Relaxed surfaces of Ti3V5O16 (Cm)

Miller indices refer to the conventional cell with roughly a = 10.2 Å, b = 6.0 Å, c = 9.0 Å, beta = 90.3°. A slab's termination, or an adsorbate's site, needn't be the most stable one. Unless it was free, the lattice is the bulk crystal's, which may come from another functional.

A (010) slab with H added as an adsorbate (HO48Ti9V15, net moment 16 μB), relaxed in r2SCAN+U with the first 18 atoms held:
73
Lattice="8.8441 0 0 0.0099 10.0646 0 0 0 23.5673" pbc="T T F"
O 1.013 9.026 6.008
O 5.535 7.826 6.092
O 3.247 0.728 6.224
O 7.862 6.12 6.227
Ti 4.363 9.193 6.344
V 0.082 7.656 6.465
V 1.745 0.102 7.48
O 3.58 3.337 7.461
V 6.31 6.806 7.467
O 5.309 0.124 7.579
O 3.258 8.582 7.574
O 0.818 1.463 7.662
V 4.132 1.694 7.684
O 7.858 3.413 7.665
O 5.483 5.306 7.658
O 1.039 6.675 7.663
O 7.733 8.212 7.698
Ti 8.657 5.113 7.795
O 3.114 0.74 8.788
Ti 4.438 4.266 8.822
O 7.636 6.047 8.9
V 8.613 2.534 8.968
O 5.34 7.631 8.979
O 0.927 9.246 9.033
O 5.272 2.532 9.107
O 0.936 4.202 9.065
Ti 4.395 9.216 9.104
O 3.29 5.748 9.206
V 0.052 7.589 9.228
O 7.569 0.988 9.291
O 5.223 0.107 10.519
Ti 8.798 0.055 10.516
V 6.289 1.802 10.534
O 7.569 3.164 10.533
O 3.287 3.631 10.529
V 2.034 4.835 10.472
O 0.966 6.632 10.506
V 4.44 6.608 10.453
O 3.427 8.371 10.504
O 7.833 8.461 10.533
O 0.814 1.766 10.554
O 5.406 5.162 10.556
O 7.554 0.986 11.785
O 3.278 5.778 11.777
O 0.949 4.188 11.939
V 0.088 7.574 11.907
Ti 4.313 9.254 11.89
O 5.272 2.566 11.957
O 5.36 7.669 12.016
V 8.608 2.505 12.069
O 0.914 9.266 12.065
Ti 4.42 4.334 12.209
O 3.106 0.772 12.261
O 7.651 6.076 12.263
Ti 8.784 5.067 13.209
O 5.314 0.129 13.445
O 0.811 1.477 13.436
V 4.153 1.739 13.366
O 7.905 3.445 13.399
O 5.464 5.346 13.442
O 3.262 8.593 13.447
O 1.048 6.691 13.471
V 6.185 6.911 13.472
V 1.75 0.122 13.555
O 3.572 3.356 13.594
O 7.739 8.149 13.588
V 0.162 7.686 14.713
Ti 4.363 9.217 14.671
O 3.289 0.74 14.836
O 5.51 7.795 14.966
O 8.29 5.863 15.128
O 1.163 9.006 15.076
H 7.716 5.495 15.804
